Relaxed structures from a DFT study of MoO2F adsorbed on Mo(110) precovered with 7.1 C per nm²

They can include metastable forms and reference structures, such as a clean host or a free molecule. Learned potentials proposed many of the starting structures, and made any amorphous part.

A slab (C8FMo65O2), relaxed in rev-vdW-DF2 with the first 32 atoms held:
76
Lattice="10.9074 0 0 -3.6358 10.2836 0 0 0 25" pbc="T T F"
Mo 0 0 6
Mo 2.727 0 6
Mo 5.454 0 6
Mo 8.181 0 6
Mo -0.909 2.571 6
Mo 1.818 2.571 6
Mo 4.545 2.571 6
Mo 7.272 2.571 6
Mo -1.818 5.142 6
Mo 0.909 5.142 6
Mo 3.636 5.142 6
Mo 6.363 5.142 6
Mo -2.727 7.713 6
Mo 0 7.713 6
Mo 2.727 7.713 6
Mo 5.454 7.713 6
Mo 0.909 1.285 8.226
Mo 3.636 1.285 8.226
Mo 6.363 1.285 8.226
Mo 9.089 1.285 8.226
Mo 0 3.856 8.226
Mo 2.727 3.856 8.226
Mo 5.454 3.856 8.226
Mo 8.181 3.856 8.226
Mo -0.909 6.427 8.226
Mo 1.818 6.427 8.226
Mo 4.545 6.427 8.226
Mo 7.272 6.427 8.226
Mo -1.818 8.998 8.226
Mo 0.909 8.998 8.226
Mo 3.636 8.998 8.226
Mo 6.363 8.998 8.226
Mo -0.001 0.014 10.361
Mo 2.743 0.01 10.441
Mo 8.219 0.027 10.438
Mo 7.276 2.617 10.441
Mo -1.802 5.166 10.362
Mo 6.354 5.163 10.412
Mo -2.717 7.682 10.449
Mo 5.439 7.727 10.423
Mo 5.481 0.012 10.538
Mo 9.966 2.521 10.46
Mo 1.813 2.56 10.474
Mo 4.527 2.573 10.458
Mo 0.909 5.12 10.547
Mo 3.628 5.173 10.542
Mo 0.022 7.72 10.506
Mo 2.722 7.718 10.526
C 8.616 2.517 12.451
Mo -1.884 9.045 12.53
Mo 6.465 9.013 12.538
Mo 3.826 1.218 12.636
Mo 6.708 1.613 12.645
Mo 5.342 3.877 12.608
Mo 8.023 4.514 12.617
Mo 0.882 1.178 12.691
Mo -0.396 3.399 12.712
C 3.75 5.151 12.721
Mo -0.806 6.209 12.703
Mo 3.601 9.17 12.668
Mo 2.402 3.647 12.769
C 0.869 5.036 12.908
Mo 2.285 6.559 12.886
Mo 5.088 6.667 12.864
Mo 0.604 8.678 12.869
C 1.86 10.277 12.896
C 6.527 5.445 13.539
Mo 9.184 0.829 13.57
C 2.333 1.917 13.797
C -1.227 7.733 13.906
Mo 7.593 7.154 14.11
C 3.612 7.654 14.123
Mo 5.109 8.545 15.1
O 8.849 0.22 15.279
O 6.731 7.604 15.682
F 4.413 8.502 16.863

A slab (C8FMo65O2), relaxed in rev-vdW-DF2 with the first 32 atoms held:
76
Lattice="10.9074 0 0 -3.6358 10.2836 0 0 0 25" pbc="T T F"
Mo 0 0 6
Mo 2.727 0 6
Mo 5.454 0 6
Mo 8.181 0 6
Mo -0.909 2.571 6
Mo 1.818 2.571 6
Mo 4.545 2.571 6
Mo 7.272 2.571 6
Mo -1.818 5.142 6
Mo 0.909 5.142 6
Mo 3.636 5.142 6
Mo 6.363 5.142 6
Mo -2.727 7.713 6
Mo 0 7.713 6
Mo 2.727 7.713 6
Mo 5.454 7.713 6
Mo 0.909 1.285 8.226
Mo 3.636 1.285 8.226
Mo 6.363 1.285 8.226
Mo 9.089 1.285 8.226
Mo 0 3.856 8.226
Mo 2.727 3.856 8.226
Mo 5.454 3.856 8.226
Mo 8.181 3.856 8.226
Mo -0.909 6.427 8.226
Mo 1.818 6.427 8.226
Mo 4.545 6.427 8.226
Mo 7.272 6.427 8.226
Mo -1.818 8.998 8.226
Mo 0.909 8.998 8.226
Mo 3.636 8.998 8.226
Mo 6.363 8.998 8.226
Mo -1.788 5.178 10.349
Mo 2.747 0.012 10.442
Mo 10.901 0.014 10.389
Mo 9.971 2.511 10.421
Mo 7.257 2.639 10.418
Mo 6.353 5.166 10.403
Mo -2.714 7.682 10.449
Mo 5.436 7.728 10.426
Mo 8.208 0.016 10.5
Mo 1.824 2.566 10.48
Mo 4.532 2.564 10.456
Mo 0.907 5.122 10.55
Mo 3.628 5.178 10.548
Mo 0.025 7.723 10.502
Mo 2.721 7.729 10.532
Mo 1.86 10.281 10.566
C 8.597 2.585 12.263
Mo 6.486 8.897 12.548
Mo -1.879 9.052 12.534
Mo 3.825 1.228 12.641
Mo 6.679 1.659 12.649
Mo 5.364 3.874 12.611
Mo 8.018 4.569 12.602
Mo 0.9 1.193 12.714
Mo -0.397 3.447 12.659
C 3.751 5.131 12.693
Mo -0.793 6.239 12.706
Mo 2.389 3.651 12.787
Mo 3.566 9.165 12.803
C 5.482 0.022 12.933
C 0.872 5.055 12.93
Mo 2.3 6.563 12.895
Mo 5.107 6.619 12.857
Mo 0.613 8.687 12.864
Mo 9.2 0.889 13.198
C 6.539 5.441 13.598
C 2.356 1.93 13.821
C -1.196 7.763 13.919
Mo 7.642 7.145 14.156
C 3.646 7.517 14.181
O 8.12 0.052 14.582
Mo 5.083 8.518 15.056
O 6.707 7.582 15.683
F 4.683 8.97 16.857

A slab (C8FMo65O2), relaxed in rev-vdW-DF2 with the first 32 atoms held:
76
Lattice="10.9074 0 0 -3.6358 10.2836 0 0 0 25" pbc="T T F"
Mo 0 0 6
Mo 2.727 0 6
Mo 5.454 0 6
Mo 8.181 0 6
Mo -0.909 2.571 6
Mo 1.818 2.571 6
Mo 4.545 2.571 6
Mo 7.272 2.571 6
Mo -1.818 5.142 6
Mo 0.909 5.142 6
Mo 3.636 5.142 6
Mo 6.363 5.142 6
Mo -2.727 7.713 6
Mo 0 7.713 6
Mo 2.727 7.713 6
Mo 5.454 7.713 6
Mo 0.909 1.285 8.226
Mo 3.636 1.285 8.226
Mo 6.363 1.285 8.226
Mo 9.089 1.285 8.226
Mo 0 3.856 8.226
Mo 2.727 3.856 8.226
Mo 5.454 3.856 8.226
Mo 8.181 3.856 8.226
Mo -0.909 6.427 8.226
Mo 1.818 6.427 8.226
Mo 4.545 6.427 8.226
Mo 7.272 6.427 8.226
Mo -1.818 8.998 8.226
Mo 0.909 8.998 8.226
Mo 3.636 8.998 8.226
Mo 6.363 8.998 8.226
Mo -3.602 10.27 10.33
Mo 10.018 2.496 10.379
Mo 1.838 2.553 10.445
Mo 7.236 2.651 10.41
Mo 9.075 5.116 10.4
Mo 5.411 7.698 10.404
Mo 5.478 0.017 10.521
Mo 4.518 2.574 10.473
Mo 0.907 5.116 10.525
Mo 3.631 5.173 10.536
Mo 6.339 5.162 10.47
Mo 0.003 7.703 10.484
Mo 8.18 7.664 10.48
Mo 2.733 7.785 10.504
Mo -0.891 10.269 10.492
Mo 8.211 0.1 10.581
C 8.641 2.134 11.974
Mo 6.337 9.052 12.414
Mo 5.262 3.85 12.628
Mo 2.084 6.496 12.626
Mo -1.961 9.049 12.579
Mo 3.837 1.197 12.66
Mo 6.693 1.56 12.671
Mo -0.478 3.369 12.686
Mo 2.353 3.65 12.747
Mo 8.018 4.245 12.702
Mo -0.877 6.195 12.651
Mo 0.869 1.195 12.806
C 3.672 5.192 12.828
Mo 3.54 9.075 12.802
C 0.77 4.972 12.934
Mo 5.002 6.686 12.86
Mo 0.599 8.653 12.876
C 1.858 10.257 13.027
C 6.515 5.428 13.337
Mo 9.126 1.128 13.752
C 2.394 1.935 13.809
Mo 7.738 6.979 13.777
C -1.012 7.783 13.892
C 7.25 10.051 14.002
O 4.444 7.99 14.403
Mo 5.832 9.168 15.1
O 8.562 0.431 15.553
F 7.179 7.656 15.685

A slab (C8Mo64), relaxed in rev-vdW-DF2 with the first 32 atoms held:
72
Lattice="10.9074 0 0 -3.6358 10.2836 0 0 0 25" pbc="T T F"
Mo 0 0 6
Mo 2.727 0 6
Mo 5.454 0 6
Mo 8.181 0 6
Mo -0.909 2.571 6
Mo 1.818 2.571 6
Mo 4.545 2.571 6
Mo 7.272 2.571 6
Mo -1.818 5.142 6
Mo 0.909 5.142 6
Mo 3.636 5.142 6
Mo 6.363 5.142 6
Mo -2.727 7.713 6
Mo 0 7.713 6
Mo 2.727 7.713 6
Mo 5.454 7.713 6
Mo 0.909 1.285 8.226
Mo 3.636 1.285 8.226
Mo 6.363 1.285 8.226
Mo 9.089 1.285 8.226
Mo 0 3.856 8.226
Mo 2.727 3.856 8.226
Mo 5.454 3.856 8.226
Mo 8.181 3.856 8.226
Mo -0.909 6.427 8.226
Mo 1.818 6.427 8.226
Mo 4.545 6.427 8.226
Mo 7.272 6.427 8.226
Mo -1.818 8.998 8.226
Mo 0.909 8.998 8.226
Mo 3.636 8.998 8.226
Mo 6.363 8.998 8.226
Mo 8.186 0.022 10.384
Mo 10.017 2.514 10.405
Mo 1.822 2.562 10.448
Mo 9.076 5.111 10.414
Mo 6.343 5.166 10.438
Mo 7.27 10.253 10.364
Mo 2.758 0.01 10.454
Mo 5.467 0.025 10.549
Mo 4.536 2.578 10.464
Mo 7.259 2.609 10.512
Mo 0.866 5.1 10.513
Mo 3.613 5.174 10.527
Mo 0.027 7.717 10.514
Mo 5.428 7.728 10.473
Mo 8.174 7.664 10.468
Mo 2.712 7.753 10.463
Mo -1.902 9.074 12.502
Mo 9.188 1.06 12.626
Mo 3.837 1.27 12.635
Mo 5.339 3.997 12.646
Mo 0.892 1.208 12.661
Mo -0.558 3.513 12.721
Mo 2.324 3.685 12.742
C 3.681 5.185 12.678
Mo -0.847 6.307 12.658
Mo 2.157 6.548 12.734
Mo 6.462 8.906 12.657
Mo 3.572 9.223 12.656
Mo 6.727 1.814 12.837
Mo 7.93 4.543 12.801
C 5.54 0.115 12.906
C 0.771 5.029 12.921
Mo 4.994 6.723 12.946
Mo 0.607 8.76 12.941
C 8.534 2.744 13.534
C 6.473 5.6 13.718
C 2.322 1.973 13.787
C 3.317 7.709 13.846
Mo 7.853 7.144 13.976
C -1.007 7.909 13.976
